Relaxed structures from a DFT study of FNO adsorbed on α-cristobalite SiO2(101) with 4.9 single silanols per nm²

They can include metastable forms and reference structures, such as a clean host or a free molecule. Learned potentials proposed many of the starting structures, and made any amorphous part.

A slab (FH16NO65Si32), relaxed in r2SCAN+rVV10 with the first 40 atoms held:
115
Lattice="12.8567 0 0 -2.0524 12.6918 0 0 0 25" pbc="T T F"
H 7.08 2.814 5
H 3.353 5.987 5
H -0.375 9.16 5
H 8.755 12.333 5
H 1.73 0.184 5.474
H 10.859 3.357 5.474
H 7.132 6.53 5.474
H 3.405 9.703 5.474
O 5.86 1.102 6.332
O 2.133 4.275 6.332
O 11.262 7.448 6.332
O 7.535 10.621 6.332
Si 6.589 2.542 6.355
Si 2.862 5.715 6.355
Si -0.866 8.888 6.355
Si 8.264 12.061 6.355
Si 2.254 0.294 6.843
O 9.267 0.518 6.773
Si 11.383 3.467 6.843
O 5.539 3.691 6.773
Si 7.656 6.64 6.843
O 1.812 6.864 6.773
Si 3.929 9.813 6.843
O 10.941 10.037 6.773
O 0 2.816 6.898
O 9.129 5.989 6.898
O 5.402 9.162 6.898
O 1.675 12.335 6.898
Si 5.232 0.017 7.345
O 2.383 1.84 7.29
Si 1.505 3.19 7.345
O 11.512 5.013 7.29
Si 10.634 6.363 7.345
O 7.785 8.186 7.29
Si 6.907 9.536 7.345
O 4.058 11.358 7.29
O 7.806 2.577 7.414
O 4.078 5.75 7.414
O 0.351 8.923 7.414
O 9.48 12.096 7.414
Si 9.108 1.721 7.849
O 10.408 2.679 7.862
Si 5.377 4.89 7.851
O 6.678 5.848 7.864
Si 1.651 8.067 7.853
O 2.955 9.018 7.865
Si 10.775 11.238 7.851
O -0.774 12.187 7.865
O 5.27 0.628 8.838
O 1.54 3.833 8.822
O 10.671 7.008 8.821
O 6.897 10.17 8.83
O 8.938 1.15 9.346
O 5.183 4.298 9.343
O 10.528 10.671 9.342
O 1.462 7.509 9.361
O 0.118 2.131 10.223
O 9.179 5.354 10.203
Si 4.611 0.375 10.288
Si 0.88 3.559 10.262
Si 9.987 6.755 10.254
O 5.465 8.537 10.304
Si 6.257 9.956 10.295
O 1.746 11.663 10.252
O 3.593 1.594 10.601
O -0.155 4.753 10.6
O 8.98 7.967 10.591
O 5.26 11.166 10.662
Si 9.419 1.385 10.875
Si 5.663 4.506 10.875
Si 1.914 7.696 10.903
Si 11.046 10.847 10.865
O -0.341 10.202 10.997
O 10.886 0.763 11.128
O 7.141 3.909 11.116
O 9.552 2.958 11.229
O 5.767 6.079 11.229
O 3.386 7.088 11.167
Si 8.683 4.31 11.347
O 2.014 9.248 11.349
O -1.664 12.404 11.272
O 5.744 0.383 11.438
Si 12.438 1.107 11.369
O 2.041 3.586 11.388
O 11.141 6.737 11.39
Si 4.941 7.453 11.386
O 7.445 9.956 11.389
Si 1.17 10.632 11.364
Si 3.358 2.714 11.746
Si -0.396 5.873 11.744
O 8.351 0.651 11.822
O 4.622 3.722 11.835
O 0.869 6.882 11.838
Si 8.748 9.076 11.75
O 10.028 10.061 11.846
Si 5.068 12.297 11.823
O -0.183 1.814 12.822
O 8.893 5.013 12.806
O 1.272 11.363 12.809
O 5.122 8.046 12.896
H 0.721 1.761 13.164
O 3.008 1.988 13.161
H 9.786 4.952 13.17
O -0.719 5.144 13.165
H 6.017 8.28 13.181
O 8.394 8.332 13.154
H 3.36 1.099 13.294
H -0.422 4.232 13.265
H 8.685 7.418 13.257
O 5.031 11.686 13.305
H 1.801 10.904 13.485
H 4.336 11.087 13.614
O 2.533 7.845 14.297
F 3.06 10.106 14.361
N 3.375 8.448 14.675

A slab (FH16NO65Si32), relaxed in r2SCAN+rVV10 with the first 40 atoms held:
115
Lattice="12.8567 0 0 -2.0524 12.6918 0 0 0 25" pbc="T T F"
H 7.08 2.814 5
H 3.353 5.987 5
H -0.375 9.16 5
H 8.755 12.333 5
H 1.73 0.184 5.474
H 10.859 3.357 5.474
H 7.132 6.53 5.474
H 3.405 9.703 5.474
O 5.86 1.102 6.332
O 2.133 4.275 6.332
O 11.262 7.448 6.332
O 7.535 10.621 6.332
Si 6.589 2.542 6.355
Si 2.862 5.715 6.355
Si -0.866 8.888 6.355
Si 8.264 12.061 6.355
Si 2.254 0.294 6.843
O 9.267 0.518 6.773
Si 11.383 3.467 6.843
O 5.539 3.691 6.773
Si 7.656 6.64 6.843
O 1.812 6.864 6.773
Si 3.929 9.813 6.843
O 10.941 10.037 6.773
O 0 2.816 6.898
O 9.129 5.989 6.898
O 5.402 9.162 6.898
O 1.675 12.335 6.898
Si 5.232 0.017 7.345
O 2.383 1.84 7.29
Si 1.505 3.19 7.345
O 11.512 5.013 7.29
Si 10.634 6.363 7.345
O 7.785 8.186 7.29
Si 6.907 9.536 7.345
O 4.058 11.358 7.29
O 7.806 2.577 7.414
O 4.078 5.75 7.414
O 0.351 8.923 7.414
O 9.48 12.096 7.414
Si 9.108 1.721 7.85
O 10.408 2.678 7.862
Si 5.377 4.89 7.851
O 6.678 5.848 7.864
Si 1.65 8.066 7.853
O 2.954 9.018 7.865
Si 10.775 11.238 7.851
O -0.774 12.187 7.865
O 5.271 0.632 8.836
O 1.54 3.832 8.823
O 10.671 7.009 8.821
O 6.903 10.169 8.83
O 8.935 1.154 9.349
O 5.184 4.299 9.343
O 10.53 10.672 9.343
O 1.458 7.502 9.358
O 0.114 2.138 10.229
O 9.188 5.351 10.207
O 1.736 11.676 10.246
Si 4.609 0.382 10.284
Si 0.881 3.564 10.264
Si 9.991 6.756 10.255
O 5.467 8.537 10.301
Si 6.259 9.955 10.291
O 3.597 1.606 10.598
O -0.149 4.763 10.602
O 8.98 7.964 10.594
O 5.26 11.166 10.649
Si 9.414 1.383 10.879
Si 5.665 4.511 10.875
Si 1.918 7.699 10.897
Si 11.047 10.85 10.866
O -0.341 10.207 11.004
O 10.882 0.764 11.13
O 7.142 3.913 11.115
O 9.546 2.954 11.241
O 5.772 6.083 11.227
O 3.39 7.084 11.151
O 2.024 9.256 11.317
O -1.667 12.408 11.273
O 5.743 0.383 11.434
Si 12.434 1.111 11.372
O 2.041 3.59 11.392
Si 8.684 4.311 11.351
O 11.146 6.744 11.39
Si 4.941 7.454 11.383
O 7.444 9.955 11.389
Si 1.175 10.635 11.356
Si 3.361 2.72 11.747
Si -0.389 5.883 11.746
O 8.349 0.642 11.825
O 4.623 3.731 11.837
O 0.874 6.895 11.843
Si 8.748 9.077 11.751
O 10.026 10.063 11.845
Si 5.063 12.29 11.815
O -0.189 1.814 12.826
O 8.892 5.018 12.809
O 1.297 11.351 12.807
O 5.117 8.044 12.895
H 0.714 1.76 13.17
O 3.016 1.992 13.162
H 9.784 4.957 13.174
O -0.71 5.155 13.168
H 6.01 8.295 13.17
O 8.396 8.336 13.157
H 3.375 1.107 13.297
H -0.413 4.243 13.268
H 8.68 7.42 13.256
O 5.013 11.659 13.29
H 1.841 10.888 13.469
H 4.332 11.031 13.565
N 2.938 8.321 14.181
F 3.029 10.018 14.37
O 3.184 7.847 15.146

A slab (FH16NO65Si32), relaxed in r2SCAN+rVV10 with the first 40 atoms held:
115
Lattice="12.8567 0 0 -2.0524 12.6918 0 0 0 25" pbc="T T F"
H 7.08 2.814 5
H 3.353 5.987 5
H -0.375 9.16 5
H 8.755 12.333 5
H 1.73 0.184 5.474
H 10.859 3.357 5.474
H 7.132 6.53 5.474
H 3.405 9.703 5.474
O 5.86 1.102 6.332
O 2.133 4.275 6.332
O 11.262 7.448 6.332
O 7.535 10.621 6.332
Si 6.589 2.542 6.355
Si 2.862 5.715 6.355
Si -0.866 8.888 6.355
Si 8.264 12.061 6.355
Si 2.254 0.294 6.843
O 9.267 0.518 6.773
Si 11.383 3.467 6.843
O 5.539 3.691 6.773
Si 7.656 6.64 6.843
O 1.812 6.864 6.773
Si 3.929 9.813 6.843
O 10.941 10.037 6.773
O 0 2.816 6.898
O 9.129 5.989 6.898
O 5.402 9.162 6.898
O 1.675 12.335 6.898
Si 5.232 0.017 7.345
O 2.383 1.84 7.29
Si 1.505 3.19 7.345
O 11.512 5.013 7.29
Si 10.634 6.363 7.345
O 7.785 8.186 7.29
Si 6.907 9.536 7.345
O 4.058 11.358 7.29
O 7.806 2.577 7.414
O 4.078 5.75 7.414
O 0.351 8.923 7.414
O 9.48 12.096 7.414
Si 9.109 1.72 7.85
Si 10.774 11.236 7.85
O 10.408 2.678 7.864
Si 5.378 4.893 7.855
O 6.681 5.848 7.863
Si 1.65 8.065 7.855
O 2.953 9.02 7.863
O -0.774 12.187 7.865
O 5.227 0.619 8.849
O 1.53 3.844 8.815
O 10.665 7.012 8.819
O 6.945 10.183 8.819
O 10.523 10.657 9.334
O 8.939 1.146 9.351
O 5.204 4.332 9.362
O 1.46 7.492 9.354
O 0.137 2.14 10.238
O 9.21 5.345 10.224
O 5.475 8.52 10.216
Si 4.608 0.411 10.327
Si 0.876 3.582 10.26
Si 9.996 6.762 10.258
Si 6.274 9.927 10.254
O 1.759 11.7 10.39
O -0.173 4.763 10.599
O 8.971 7.96 10.598
O 5.26 11.141 10.584
O 3.625 1.642 10.681
Si 9.441 1.371 10.876
Si 5.685 4.555 10.895
Si 1.932 7.694 10.892
Si 11.056 10.831 10.852
O -0.343 10.163 10.973
O 10.91 0.762 11.127
O 7.155 3.938 11.149
O 3.413 7.091 11.119
O 9.541 2.936 11.249
O -1.644 12.391 11.24
O 5.804 6.122 11.268
O 2.038 9.251 11.297
O 5.807 0.424 11.422
Si 12.469 1.096 11.371
O 2.046 3.643 11.37
Si 8.705 4.311 11.369
O 11.154 6.77 11.388
Si 4.951 7.49 11.362
O 7.425 9.944 11.387
Si 1.148 10.6 11.422
Si -0.388 5.896 11.74
Si 8.743 9.079 11.749
Si 5.093 12.262 11.734
O 8.389 0.596 11.831
Si 3.359 2.799 11.79
O 0.893 6.876 11.829
O 10.017 10.069 11.835
O 4.641 3.787 11.861
O -0.149 1.766 12.836
O 8.945 4.99 12.834
O 5.152 8.209 12.815
O 1.078 11.141 12.932
H 9.862 4.97 13.147
H 0.759 1.733 13.17
O 2.963 2.18 13.232
O -0.754 5.181 13.159
H 6.057 8.205 13.157
O 8.384 8.354 13.163
H 4.81 10.589 13.213
O 4.956 11.543 13.193
H -0.344 4.329 13.344
H 8.747 7.475 13.316
H 1.74 11.695 13.367
H 3.562 1.552 13.67
F 4.544 0.307 14.339
O 6.605 1.275 14.768
N 6.115 0.316 15.01
